Relaxed surfaces of VTi2O5 (Cmcm)

Miller indices refer to the conventional cell with roughly a = 3.8 Å, b = 9.7 Å, c = 10.0 Å. A slab's termination, or an adsorbate's site, needn't be the most stable one. Unless it was free, the lattice is the bulk crystal's, which may come from another functional.

A (110) slab (60 O, 24 Ti and 12 V atoms), relaxed in r2SCAN:
96
Lattice="9.9793 0 0 0 10.4363 0 0 0 23.9386" pbc="T T F"
O 5.559 2.604 7.442
O 9.41 2.604 7.442
O 5.559 7.822 7.442
O 9.41 7.822 7.442
O 2.495 1.834 7.624
O 2.495 7.051 7.624
V 7.484 1.691 7.864
V 7.484 6.91 7.864
O 6.123 0.27 8.102
O 8.846 0.27 8.102
Ti 0.705 1.266 8.096
Ti 4.284 1.266 8.096
O 6.123 5.488 8.102
O 8.846 5.488 8.102
Ti 0.705 6.484 8.096
Ti 4.285 6.484 8.096
O 1.133 4.696 8.592
O 3.856 4.696 8.592
O 1.134 9.914 8.592
O 3.856 9.914 8.592
Ti 5.607 3.907 8.801
Ti 9.362 3.907 8.801
Ti 5.607 9.125 8.801
Ti 9.362 9.125 8.801
V 2.495 3.352 9.147
V 2.495 8.57 9.147
O 7.484 3.145 9.255
O 7.484 8.364 9.255
O 0.746 2.224 9.651
O 4.243 2.224 9.651
O 0.746 7.443 9.651
O 4.244 7.443 9.651
O 5.608 4.141 10.806
O 9.361 4.141 10.806
O 5.608 9.36 10.806
O 9.361 9.36 10.806
V 7.484 3.082 11.245
V 7.484 8.3 11.245
O 2.495 3.474 11.265
O 2.495 8.692 11.265
Ti 0.663 2.623 11.564
Ti 4.327 2.623 11.564
Ti 0.663 7.842 11.564
Ti 4.327 7.842 11.564
O 6.143 1.764 11.741
O 8.826 1.764 11.741
O 6.143 6.982 11.741
O 8.826 6.982 11.741
O 1.153 0.967 12.197
O 3.837 0.967 12.197
O 1.153 6.185 12.197
O 3.837 6.185 12.197
Ti 5.653 0.107 12.375
Ti 9.316 0.107 12.375
Ti 5.652 5.325 12.374
Ti 9.316 5.325 12.374
O 7.484 4.475 12.674
V 2.495 4.867 12.694
O 7.484 9.693 12.674
V 2.495 10.085 12.694
O 0.618 3.807 13.132
O 4.371 3.807 13.132
O 0.618 9.026 13.132
O 4.371 9.026 13.132
O 5.736 0.506 14.288
O 9.233 0.506 14.288
O 5.736 5.724 14.288
O 9.233 5.724 14.288
O 2.495 4.803 14.684
O 2.495 10.022 14.684
V 7.484 4.597 14.792
V 7.484 9.815 14.792
Ti 0.617 4.042 15.137
Ti 4.373 4.042 15.137
Ti 0.617 9.26 15.137
Ti 4.373 9.26 15.137
O 6.123 3.253 15.346
O 8.846 3.253 15.346
O 6.123 8.471 15.347
O 8.846 8.471 15.347
Ti 5.695 1.465 15.843
Ti 9.274 1.465 15.843
O 1.133 2.46 15.837
O 3.856 2.46 15.837
Ti 5.695 6.683 15.843
Ti 9.274 6.683 15.843
O 1.134 7.679 15.837
O 3.856 7.679 15.837
V 2.495 1.039 16.074
V 2.495 6.257 16.075
O 7.484 0.897 16.315
O 7.484 6.115 16.314
O 0.569 0.127 16.496
O 4.42 0.127 16.496
O 0.569 5.345 16.496
O 4.42 5.345 16.496

A (100) slab (60 O, 24 Ti and 12 V atoms), relaxed in r2SCAN:
96
Lattice="9.7298 0 0 0 9.9793 0 0 0 24.1368" pbc="T T F"
O 0.437 1.107 7.169
O 7.656 2.495 7.235
O 0.437 3.883 7.169
O 9.292 6.096 7.169
O 2.074 7.484 7.235
O 9.292 8.872 7.169
O 2.873 0.605 7.408
O 2.873 4.385 7.408
O 6.857 5.594 7.408
O 6.857 9.375 7.408
Ti 8.363 0.687 7.469
V 1.796 2.495 7.484
Ti 8.363 4.302 7.469
Ti 1.367 5.677 7.469
V 7.934 7.484 7.484
Ti 1.367 9.292 7.469
Ti 3.573 0.64 9.134
Ti 3.573 4.35 9.134
Ti 6.157 5.63 9.134
Ti 6.157 9.339 9.134
O 5.348 1.146 9.165
V 6.84 2.495 9.192
O 5.348 3.843 9.165
O 4.381 6.136 9.165
V 2.89 7.484 9.192
O 4.381 8.833 9.165
O 8.078 0.752 9.272
O 2.702 2.495 9.282
O 8.078 4.238 9.272
O 1.652 5.742 9.272
O 7.028 7.484 9.282
O 1.652 9.227 9.272
O 2.999 0.619 11.043
O 2.999 4.371 11.043
O 6.731 5.608 11.043
O 6.731 9.361 11.043
V 1.862 2.495 11.096
V 7.868 7.484 11.096
Ti 8.413 0.665 11.208
O 0.458 1.153 11.212
O 7.502 2.495 11.22
O 0.458 3.836 11.212
Ti 8.413 4.325 11.208
Ti 1.317 5.654 11.208
O 9.272 6.143 11.212
O 2.227 7.484 11.22
O 9.272 8.826 11.212
Ti 1.317 9.315 11.208
Ti 3.548 0.665 12.93
O 5.323 1.153 12.926
O 2.638 2.495 12.918
O 5.323 3.836 12.926
Ti 3.548 4.325 12.93
Ti 6.182 5.654 12.93
O 4.407 6.143 12.926
O 7.092 7.484 12.918
O 4.407 8.826 12.926
Ti 6.182 9.315 12.93
V 6.727 2.495 13.042
V 3.003 7.484 13.042
O 7.863 0.619 13.095
O 7.863 4.371 13.095
O 1.866 5.609 13.095
O 1.866 9.36 13.095
O 3.213 0.752 14.865
V 1.974 2.495 14.945
O 7.567 2.495 14.856
O 3.213 4.238 14.865
O 6.517 5.742 14.865
O 2.163 7.484 14.856
V 7.755 7.484 14.945
O 6.517 9.227 14.865
Ti 8.438 0.64 15.003
O 0.484 1.146 14.972
O 0.484 3.843 14.972
Ti 8.438 4.35 15.003
Ti 1.292 5.63 15.003
O 9.246 6.136 14.972
O 9.246 8.833 14.972
Ti 1.292 9.339 15.003
O 7.738 0.605 16.73
Ti 3.498 0.687 16.669
V 6.661 2.495 16.654
Ti 3.498 4.302 16.669
O 7.738 4.385 16.73
O 1.992 5.594 16.73
Ti 6.231 5.677 16.669
V 3.069 7.484 16.654
Ti 6.231 9.292 16.669
O 1.992 9.375 16.73
O 2.791 2.495 16.902
O 6.939 7.484 16.902
O 5.302 1.107 16.969
O 5.302 3.883 16.969
O 4.428 6.096 16.969
O 4.428 8.873 16.969

A (023) slab (80 O, 32 Ti and 16 V atoms), relaxed in r2SCAN:
128
Lattice="3.7747 0 0 0 35.3604 0 0 0 25.348" pbc="T T F"
O 1.887 4.26 7.4
O 0 21.94 7.4
O 0 9.905 7.844
O 1.887 27.586 7.844
O 1.887 7.316 7.909
O 0 24.996 7.909
O 0 2.085 8.122
O 1.887 19.765 8.122
V 0 7.982 8.223
O 0 13.604 8.195
V 1.887 25.663 8.223
O 1.887 31.284 8.195
Ti 1.887 2.691 8.41
Ti 0 20.371 8.41
Ti 0 11.473 8.593
Ti 1.887 29.153 8.593
Ti 1.887 5.56 8.662
O 1.887 11.921 8.736
Ti 1.887 14.044 8.712
Ti 0 23.24 8.662
O 0 29.602 8.736
Ti 0 31.724 8.712
V 0 0.253 9.023
O 0 5.901 9.04
V 1.887 17.934 9.023
O 1.887 23.581 9.04
O 1.887 15.884 9.065
O 0 33.565 9.065
O 1.887 0.82 9.385
O 0 18.501 9.385
O 1.887 3.765 9.818
O 0 21.446 9.818
O 0 8.311 10.112
O 1.887 25.991 10.112
O 0 11.253 10.521
O 1.887 28.933 10.521
O 1.887 13.832 10.556
O 0 31.512 10.556
O 1.887 6.134 10.82
O 0 23.814 10.82
V 1.887 11.878 10.928
V 0 29.558 10.928
O 0 0.064 11.077
Ti 0 6.545 11.083
Ti 1.887 15.652 11.101
O 1.887 17.744 11.077
Ti 1.887 24.225 11.083
Ti 0 33.332 11.101
Ti 1.887 0.498 11.403
O 0 16.004 11.432
Ti 0 18.178 11.403
O 1.887 33.684 11.432
Ti 0 9.433 11.558
Ti 1.887 27.114 11.558
V 1.887 4.192 11.735
V 0 21.872 11.735
O 1.887 9.903 11.785
O 0 27.583 11.785
O 1.887 2.24 12
O 0 19.92 12
O 0 4.804 12.189
O 1.887 22.484 12.189
O 0 7.731 12.514
O 1.887 25.412 12.514
O 1.887 12.348 12.834
O 0 30.028 12.834
O 1.887 15.275 13.159
O 0 32.956 13.159
O 1.887 0.159 13.348
O 0 17.84 13.348
O 0 10.176 13.563
V 0 15.888 13.613
O 1.887 27.856 13.563
V 1.887 33.568 13.613
Ti 1.887 10.646 13.79
Ti 0 28.326 13.79
Ti 1.887 1.901 13.945
O 1.887 4.076 13.916
Ti 0 19.581 13.945
O 0 21.756 13.916
Ti 0 4.427 14.247
Ti 1.887 22.107 14.247
O 0 2.335 14.271
Ti 1.887 13.535 14.265
O 1.887 20.016 14.271
Ti 0 31.215 14.265
V 0 8.202 14.42
V 1.887 25.882 14.42
O 0 13.945 14.528
O 1.887 31.626 14.528
O 0 6.247 14.792
O 1.887 8.826 14.827
O 1.887 23.928 14.792
O 0 26.506 14.827
O 1.887 11.768 15.236
O 0 29.449 15.236
O 0 16.314 15.53
O 1.887 33.994 15.53
O 1.887 1.579 15.963
O 0 19.259 15.963
V 0 2.146 16.325
O 0 4.195 16.283
O 1.887 14.179 16.308
V 1.887 19.826 16.325
O 1.887 21.875 16.283
O 0 31.859 16.308
Ti 0 6.035 16.636
O 0 8.158 16.612
Ti 1.887 23.715 16.636
O 1.887 25.838 16.612
Ti 0 14.519 16.686
Ti 1.887 32.2 16.686
Ti 1.887 8.606 16.755
Ti 0 26.286 16.755
Ti 0 17.388 16.938
Ti 1.887 35.069 16.938
V 1.887 12.097 17.125
V 0 29.777 17.125
O 0 0.314 17.226
O 1.887 6.475 17.153
O 1.887 17.995 17.226
O 0 24.155 17.153
O 0 12.764 17.439
O 1.887 30.444 17.439
O 1.887 10.174 17.504
O 0 27.854 17.504
O 0 15.82 17.948
O 1.887 33.5 17.948
